Relaxed structures from a DFT study of CCHCHCHC adsorbed on Si-terminated C49-TiSi2(021) (axes a < c < b)

They can include metastable forms and reference structures, such as a clean host or a free molecule. Learned potentials proposed many of the starting structures, and made any amorphous part.

A slab (C5H3Si60Ti30), relaxed in rev-vdW-DF2 with the first 50 atoms held:
98
Lattice="11.7086 0 0 -1.6479 11.592 0 0 0 25" pbc="T T F"
Si 1.822 2.099 6
Si 10.859 4.418 6
Si 8.188 6.736 6
Si 5.517 9.055 6
Si 2.845 11.373 6
Si 8.806 2.053 6.371
Si 6.135 4.371 6.371
Si 3.464 6.689 6.371
Si 0.793 9.008 6.371
Si 9.83 11.326 6.371
Ti 7.108 0.096 7.026
Ti 4.437 2.414 7.026
Ti 1.766 4.732 7.026
Ti -0.906 7.051 7.026
Ti 8.132 9.369 7.026
Ti 11.299 2.226 7.299
Ti 8.627 4.544 7.299
Ti 5.956 6.863 7.299
Ti 3.285 9.181 7.299
Ti 0.614 11.499 7.299
Si 9.6 0.269 7.954
Si 6.929 2.587 7.954
Si 4.258 4.906 7.954
Si 1.586 7.224 7.954
Si -1.085 9.543 7.954
Si 4.876 0.222 8.325
Si 2.205 2.541 8.325
Si -0.466 4.859 8.325
Si 8.571 7.177 8.325
Si 5.9 9.496 8.325
Si 0.732 0.844 9.162
Si 9.77 3.162 9.162
Si 7.098 5.481 9.162
Si 4.427 7.799 9.162
Si 1.756 10.117 9.162
Si 7.717 0.797 9.533
Si 5.045 3.115 9.533
Si 2.374 5.434 9.533
Si -0.297 7.752 9.533
Si 8.74 10.07 9.533
Ti 3.347 1.158 10.188
Ti 0.676 3.477 10.188
Ti 9.713 5.795 10.188
Ti 7.042 8.114 10.188
Ti 4.371 10.432 10.188
Ti 10.209 0.97 10.46
Ti 7.538 3.289 10.46
Ti 4.866 5.607 10.46
Ti 2.195 7.926 10.46
Ti -0.476 10.244 10.46
Si 5.836 1.343 11.138
Si 3.165 3.662 11.127
Si 0.499 5.968 11.125
Si 9.546 8.288 11.125
Si 6.871 10.599 11.147
Si 1.156 1.312 11.522
Si 10.196 3.649 11.518
Si 7.512 5.968 11.518
Si 4.84 8.26 11.509
Si 2.136 10.584 11.496
Si 8.73 1.957 12.328
Si 6.047 4.284 12.335
Si 3.37 6.578 12.316
Si 0.676 8.875 12.309
Si 9.751 11.223 12.343
Si 4.958 11.116 12.744
Si 3.909 1.836 12.777
Si 1.26 4.15 12.815
Si 10.295 6.468 12.808
Si 7.64 8.751 12.785
Ti 11.271 2.177 13.348
Ti 8.589 4.504 13.338
Ti 5.891 6.837 13.404
Ti 3.24 9.167 13.354
Ti 0.624 11.406 13.428
Ti 6.482 2.074 13.608
Ti 3.799 4.369 13.597
Ti 1.125 6.702 13.55
Ti 10.168 9.01 13.597
Ti 7.499 11.333 13.617
Si 2.114 2.466 14.35
Si 5.888 9.441 14.345
Si 4.867 0.25 14.385
Si -0.547 4.774 14.352
Si 8.522 7.077 14.364
Si 8.905 2.159 14.642
Si 6.214 4.482 14.659
Si 3.477 6.81 14.679
Si 9.926 11.412 14.665
Si 0.866 8.995 14.787
C 2.153 10.429 14.908
C 4.518 8.377 15.029
C 1.999 9.87 16.281
C 4.135 8.47 16.46
C 3.009 9.086 16.957
H 1.317 10.404 16.956
H 4.794 7.988 17.193
H 2.843 8.97 18.032

A slab (C5H3Si60Ti30), relaxed in rev-vdW-DF2 with the first 50 atoms held:
98
Lattice="11.7086 0 0 -1.6479 11.592 0 0 0 25" pbc="T T F"
Si 1.822 2.099 6
Si 10.859 4.418 6
Si 8.188 6.736 6
Si 5.517 9.055 6
Si 2.845 11.373 6
Si 8.806 2.053 6.371
Si 6.135 4.371 6.371
Si 3.464 6.689 6.371
Si 0.793 9.008 6.371
Si 9.83 11.326 6.371
Ti 7.108 0.096 7.026
Ti 4.437 2.414 7.026
Ti 1.766 4.732 7.026
Ti -0.906 7.051 7.026
Ti 8.132 9.369 7.026
Ti 11.299 2.226 7.299
Ti 8.627 4.544 7.299
Ti 5.956 6.863 7.299
Ti 3.285 9.181 7.299
Ti 0.614 11.499 7.299
Si 9.6 0.269 7.954
Si 6.929 2.587 7.954
Si 4.258 4.906 7.954
Si 1.586 7.224 7.954
Si -1.085 9.543 7.954
Si 4.876 0.222 8.325
Si 2.205 2.541 8.325
Si -0.466 4.859 8.325
Si 8.571 7.177 8.325
Si 5.9 9.496 8.325
Si 0.732 0.844 9.162
Si 9.77 3.162 9.162
Si 7.098 5.481 9.162
Si 4.427 7.799 9.162
Si 1.756 10.117 9.162
Si 7.717 0.797 9.533
Si 5.045 3.115 9.533
Si 2.374 5.434 9.533
Si -0.297 7.752 9.533
Si 8.74 10.07 9.533
Ti 3.347 1.158 10.188
Ti 0.676 3.477 10.188
Ti 9.713 5.795 10.188
Ti 7.042 8.114 10.188
Ti 4.371 10.432 10.188
Ti 10.209 0.97 10.46
Ti 7.538 3.289 10.46
Ti 4.866 5.607 10.46
Ti 2.195 7.926 10.46
Ti -0.476 10.244 10.46
Si 5.849 1.328 11.142
Si 3.163 3.659 11.143
Si 0.494 5.981 11.126
Si 9.534 8.287 11.125
Si 6.875 10.605 11.126
Si 1.119 1.313 11.502
Si 10.195 3.634 11.521
Si 7.524 5.971 11.518
Si 4.835 8.287 11.521
Si 2.166 10.566 11.502
Si 8.732 1.952 12.341
Si 6.056 4.28 12.328
Si 3.375 6.601 12.341
Si 0.686 8.881 12.308
Si 9.719 11.203 12.308
Si 3.94 1.841 12.743
Si 1.231 4.157 12.779
Si 10.299 6.467 12.815
Si 7.625 8.788 12.815
Si 4.965 11.077 12.779
Ti 8.597 4.5 13.343
Ti 5.916 6.826 13.343
Ti 0.589 11.47 13.349
Ti 11.3 2.142 13.424
Ti 3.201 9.171 13.424
Ti 10.169 9.019 13.548
Ti 6.482 2.069 13.612
Ti 3.807 4.39 13.612
Ti 1.128 6.692 13.598
Ti 7.49 11.332 13.598
Si 4.893 0.196 14.367
Si 2.175 2.553 14.367
Si -0.554 4.787 14.358
Si 8.494 7.088 14.353
Si 5.841 9.398 14.358
Si 6.231 4.481 14.642
Si 8.905 2.145 14.664
Si 3.542 6.8 14.664
Si 0.788 9.103 14.727
Si 9.925 11.336 14.725
C 1.212 1.085 14.959
C 1.931 10.623 14.956
C 1.171 0.598 16.357
C 1.451 10.508 16.353
C 0.396 11.244 16.929
H 0.5 1.109 17.058
H 2.052 9.914 17.053
H 0.209 11.027 17.986

A slab (C5H3Si60Ti30), relaxed in rev-vdW-DF2 with the first 50 atoms held:
98
Lattice="11.7086 0 0 -1.6479 11.592 0 0 0 25" pbc="T T F"
Si 1.822 2.099 6
Si 10.859 4.418 6
Si 8.188 6.736 6
Si 5.517 9.055 6
Si 2.845 11.373 6
Si 8.806 2.053 6.371
Si 6.135 4.371 6.371
Si 3.464 6.689 6.371
Si 0.793 9.008 6.371
Si 9.83 11.326 6.371
Ti 7.108 0.096 7.026
Ti 4.437 2.414 7.026
Ti 1.766 4.732 7.026
Ti -0.906 7.051 7.026
Ti 8.132 9.369 7.026
Ti 11.299 2.226 7.299
Ti 8.627 4.544 7.299
Ti 5.956 6.863 7.299
Ti 3.285 9.181 7.299
Ti 0.614 11.499 7.299
Si 9.6 0.269 7.954
Si 6.929 2.587 7.954
Si 4.258 4.906 7.954
Si 1.586 7.224 7.954
Si -1.085 9.543 7.954
Si 4.876 0.222 8.325
Si 2.205 2.541 8.325
Si -0.466 4.859 8.325
Si 8.571 7.177 8.325
Si 5.9 9.496 8.325
Si 0.732 0.844 9.162
Si 9.77 3.162 9.162
Si 7.098 5.481 9.162
Si 4.427 7.799 9.162
Si 1.756 10.117 9.162
Si 7.717 0.797 9.533
Si 5.045 3.115 9.533
Si 2.374 5.434 9.533
Si -0.297 7.752 9.533
Si 8.74 10.07 9.533
Ti 3.347 1.158 10.188
Ti 0.676 3.477 10.188
Ti 9.713 5.795 10.188
Ti 7.042 8.114 10.188
Ti 4.371 10.432 10.188
Ti 10.209 0.97 10.46
Ti 7.538 3.289 10.46
Ti 4.866 5.607 10.46
Ti 2.195 7.926 10.46
Ti -0.476 10.244 10.46
Si 5.85 1.33 11.138
Si 3.161 3.657 11.147
Si 0.496 5.981 11.125
Si 9.533 8.289 11.125
Si 6.875 10.604 11.127
Si 1.131 1.317 11.509
Si 10.194 3.64 11.518
Si 7.521 5.972 11.518
Si 4.832 8.284 11.522
Si 2.164 10.559 11.496
Si 8.733 1.953 12.335
Si 6.052 4.282 12.328
Si 3.373 6.597 12.343
Si 0.678 8.873 12.309
Si 9.733 11.218 12.316
Si 3.942 1.837 12.744
Si 1.223 4.16 12.784
Si 10.298 6.466 12.808
Si 7.627 8.787 12.815
Si 4.964 11.084 12.777
Ti 8.593 4.501 13.338
Ti 5.912 6.828 13.348
Ti 11.283 2.158 13.404
Ti 3.192 9.178 13.428
Ti 0.606 11.454 13.354
Ti 6.484 2.074 13.608
Ti 3.799 4.383 13.617
Ti 1.124 6.698 13.597
Ti 10.172 9.013 13.55
Ti 7.486 11.332 13.597
Si 2.152 2.523 14.345
Si 4.906 0.217 14.384
Si -0.558 4.796 14.364
Si 8.499 7.086 14.353
Si 5.839 9.395 14.35
Si 6.227 4.484 14.642
Si 8.906 2.146 14.659
Si 3.536 6.797 14.665
Si 9.947 11.357 14.68
Si 0.772 9.08 14.786
C 2.007 10.557 14.908
C 1.291 1.016 15.027
C 1.479 10.329 16.281
C 1.432 0.649 16.457
H 2.104 9.731 16.958
C 0.557 11.215 16.955
H 0.859 1.23 17.189
H 0.465 11.034 18.031

A slab (C5H3Si60Ti30), relaxed in rev-vdW-DF2 with the first 50 atoms held:
98
Lattice="11.7086 0 0 -1.6479 11.592 0 0 0 25" pbc="T T F"
Si 1.822 2.099 6
Si 10.859 4.418 6
Si 8.188 6.736 6
Si 5.517 9.055 6
Si 2.845 11.373 6
Si 8.806 2.053 6.371
Si 6.135 4.371 6.371
Si 3.464 6.689 6.371
Si 0.793 9.008 6.371
Si 9.83 11.326 6.371
Ti 7.108 0.096 7.026
Ti 4.437 2.414 7.026
Ti 1.766 4.732 7.026
Ti -0.906 7.051 7.026
Ti 8.132 9.369 7.026
Ti 11.299 2.226 7.299
Ti 8.627 4.544 7.299
Ti 5.956 6.863 7.299
Ti 3.285 9.181 7.299
Ti 0.614 11.499 7.299
Si 9.6 0.269 7.954
Si 6.929 2.587 7.954
Si 4.258 4.906 7.954
Si 1.586 7.224 7.954
Si -1.085 9.543 7.954
Si 4.876 0.222 8.325
Si 2.205 2.541 8.325
Si -0.466 4.859 8.325
Si 8.571 7.177 8.325
Si 5.9 9.496 8.325
Si 0.732 0.844 9.162
Si 9.77 3.162 9.162
Si 7.098 5.481 9.162
Si 4.427 7.799 9.162
Si 1.756 10.117 9.162
Si 7.717 0.797 9.533
Si 5.045 3.115 9.533
Si 2.374 5.434 9.533
Si -0.297 7.752 9.533
Si 8.74 10.07 9.533
Ti 3.347 1.158 10.188
Ti 0.676 3.477 10.188
Ti 9.713 5.795 10.188
Ti 7.042 8.114 10.188
Ti 4.371 10.432 10.188
Ti 10.209 0.97 10.46
Ti 7.538 3.289 10.46
Ti 4.866 5.607 10.46
Ti 2.195 7.926 10.46
Ti -0.476 10.244 10.46
Si 3.168 3.668 11.117
Si 0.495 5.969 11.131
Si 9.534 8.285 11.131
Si 6.881 10.608 11.117
Si 5.846 1.34 11.158
Si 1.149 1.327 11.508
Si 10.179 3.64 11.515
Si 7.514 5.953 11.515
Si 4.847 8.28 11.508
Si 2.139 10.559 11.51
Si 8.701 1.954 12.341
Si 6.052 4.253 12.341
Si 3.372 6.593 12.322
Si 0.686 8.886 12.338
Si 9.747 11.222 12.322
Si 3.877 1.86 12.755
Si 1.252 4.137 12.799
Si 10.291 6.461 12.808
Si 7.613 8.777 12.798
Si 4.99 11.056 12.756
Ti 11.261 2.166 13.326
Ti 5.903 6.817 13.325
Ti 8.575 4.484 13.354
Ti 3.248 9.109 13.372
Ti 0.547 11.453 13.372
Ti 3.781 4.387 13.601
Ti 1.119 6.665 13.582
Ti 10.135 9.001 13.582
Ti 7.505 11.316 13.601
Ti 6.447 2.032 13.768
Si 4.726 0.047 14.2
Si 2.109 2.486 14.375
Si -0.546 4.754 14.352
Si 8.478 7.084 14.352
Si 5.858 9.392 14.375
Si 3.519 6.786 14.648
Si 9.917 11.394 14.648
Si 8.921 2.14 14.656
Si 6.207 4.498 14.656
Si 0.834 9.057 14.675
C 2.015 10.438 15.168
C 5.656 1.138 15.414
C 2.133 10.604 16.604
C 5.421 0.904 16.743
H 1.532 9.925 17.222
C 2.904 11.509 17.3
H 5.95 1.535 17.474
H 2.843 11.467 18.39

A slab (C5H3Si60Ti30), relaxed in rev-vdW-DF2 with the first 50 atoms held:
98
Lattice="11.7086 0 0 -1.6479 11.592 0 0 0 25" pbc="T T F"
Si 1.822 2.099 6
Si 10.859 4.418 6
Si 8.188 6.736 6
Si 5.517 9.055 6
Si 2.845 11.373 6
Si 8.806 2.053 6.371
Si 6.135 4.371 6.371
Si 3.464 6.689 6.371
Si 0.793 9.008 6.371
Si 9.83 11.326 6.371
Ti 7.108 0.096 7.026
Ti 4.437 2.414 7.026
Ti 1.766 4.732 7.026
Ti -0.906 7.051 7.026
Ti 8.132 9.369 7.026
Ti 11.299 2.226 7.299
Ti 8.627 4.544 7.299
Ti 5.956 6.863 7.299
Ti 3.285 9.181 7.299
Ti 0.614 11.499 7.299
Si 9.6 0.269 7.954
Si 6.929 2.587 7.954
Si 4.258 4.906 7.954
Si 1.586 7.224 7.954
Si -1.085 9.543 7.954
Si 4.876 0.222 8.325
Si 2.205 2.541 8.325
Si -0.466 4.859 8.325
Si 8.571 7.177 8.325
Si 5.9 9.496 8.325
Si 0.732 0.844 9.162
Si 9.77 3.162 9.162
Si 7.098 5.481 9.162
Si 4.427 7.799 9.162
Si 1.756 10.117 9.162
Si 7.717 0.797 9.533
Si 5.045 3.115 9.533
Si 2.374 5.434 9.533
Si -0.297 7.752 9.533
Si 8.74 10.07 9.533
Ti 3.347 1.158 10.188
Ti 0.676 3.477 10.188
Ti 9.713 5.795 10.188
Ti 7.042 8.114 10.188
Ti 4.371 10.432 10.188
Ti 10.209 0.97 10.46
Ti 7.538 3.289 10.46
Ti 4.866 5.607 10.46
Ti 2.195 7.926 10.46
Ti -0.476 10.244 10.46
Si 5.84 1.342 11.141
Si 3.17 3.657 11.147
Si 0.526 5.965 11.104
Si 9.524 8.291 11.126
Si 6.861 10.634 11.114
Si 1.138 1.315 11.522
Si 10.178 3.6 11.478
Si 7.489 5.95 11.501
Si 4.826 8.296 11.499
Si 2.163 10.606 11.537
Si 8.714 1.928 12.318
Si 3.378 6.605 12.331
Si 9.75 11.186 12.346
Si 6.044 4.269 12.362
Si 0.709 8.931 12.353
Si 10.318 6.395 12.644
Si 3.933 1.847 12.835
Si 1.299 4.168 12.82
Si 7.566 8.831 12.778
Si 4.955 11.105 12.814
Ti 8.582 4.461 13.297
Ti 5.879 6.85 13.291
Ti 11.266 2.188 13.369
Ti 3.24 9.139 13.375
Ti 0.562 11.47 13.383
Ti 6.477 2.059 13.597
Ti 3.806 4.41 13.622
Ti 1.091 6.719 13.552
Ti 10.198 8.851 13.628
Ti 7.496 11.322 13.615
Si 8.435 7.08 14.114
Si -0.617 4.756 14.305
Si 4.834 0.162 14.374
Si 2.116 2.48 14.368
Si 5.79 9.428 14.372
Si 8.897 2.166 14.633
Si 6.245 4.489 14.742
Si 3.524 6.824 14.658
Si 9.935 11.335 14.66
Si 0.906 9.171 14.803
C -0.178 7.705 15.016
C 7.765 5.614 15.093
C 10.336 7.229 15.631
C 8.85 5.09 15.828
C 10.21 5.706 15.84
H 8.694 4.227 16.487
H 9.876 7.804 16.452
H 10.77 5.445 16.754
